Relaxed point defects in CuZnP5Si (I-4)

Each is one defect in a periodic cell, named by the atoms that it adds and removes. Nearby atoms may have rearranged, and its site needn't be the most stable one. Unless it was free, the lattice is the bulk crystal's, which may come from another functional.

One Cu vacancy (Cu7P40Si8Zn8), relaxed in r2SCAN:
63
Lattice="-10.593 0 0 5.2965 5.2965 10.24 0 21.186 20.48" pbc="T T T"
Cu -7.938 2.656 5.122
P -5.297 5.297 5.139
P 0 5.297 5.12
P -6.554 3.957 6.376
P -1.28 3.972 6.363
Zn -7.899 5.323 7.732
Zn -2.694 5.27 7.732
Si -5.324 7.94 7.717
Si 0 7.94 7.678
P -1.322 6.685 9.01
P -9.293 9.218 9.006
P -3.974 9.213 9.013
P -6.56 6.671 9.103
Cu 0 5.297 10.235
P -7.941 7.943 10.215
Cu -5.297 10.593 10.245
Cu 0 10.593 10.24
P -2.65 7.941 10.265
P -3.922 6.56 11.377
P 1.38 6.619 11.467
P -6.685 9.271 11.47
P -1.375 9.293 11.474
Zn -5.27 7.899 12.748
Zn 0.004 7.951 12.802
Si -7.94 10.593 12.802
Si -2.653 10.593 12.802
Zn -0.004 13.235 12.802
P -3.972 9.313 14.117
P 1.339 9.333 14.139
P -6.621 11.873 14.117
P -1.339 11.853 14.139
Cu -2.656 13.248 15.358
Cu 2.642 13.233 15.362
P 0 15.89 15.36
P -4.016 11.918 16.603
P 1.257 11.933 16.616
P -6.557 14.551 16.581
P -1.265 14.554 16.596
Zn -7.939 15.885 17.918
Zn -2.654 15.894 17.918
Si 0.027 18.542 17.957
P -6.596 17.265 19.246
P -3.975 19.797 19.25
P -1.323 17.27 19.253
P -9.329 19.811 19.343
P -7.948 18.54 20.455
P -2.646 18.541 20.505
P -1.375 19.922 21.617
P -3.921 17.189 21.714
P 1.389 17.211 21.71
P -6.677 19.863 21.707
Zn -0.026 18.584 22.988
Si -7.949 21.213 23.003
Si -2.644 21.159 23.003
P 1.34 19.929 24.344
P -1.34 22.443 24.344
P -3.961 19.921 24.364
P -6.632 22.451 24.364
P 0 21.186 25.581
Cu -2.64 23.828 25.598
P -4.031 22.521 26.836
P 1.26 22.525 26.821
Si 0 23.839 28.158
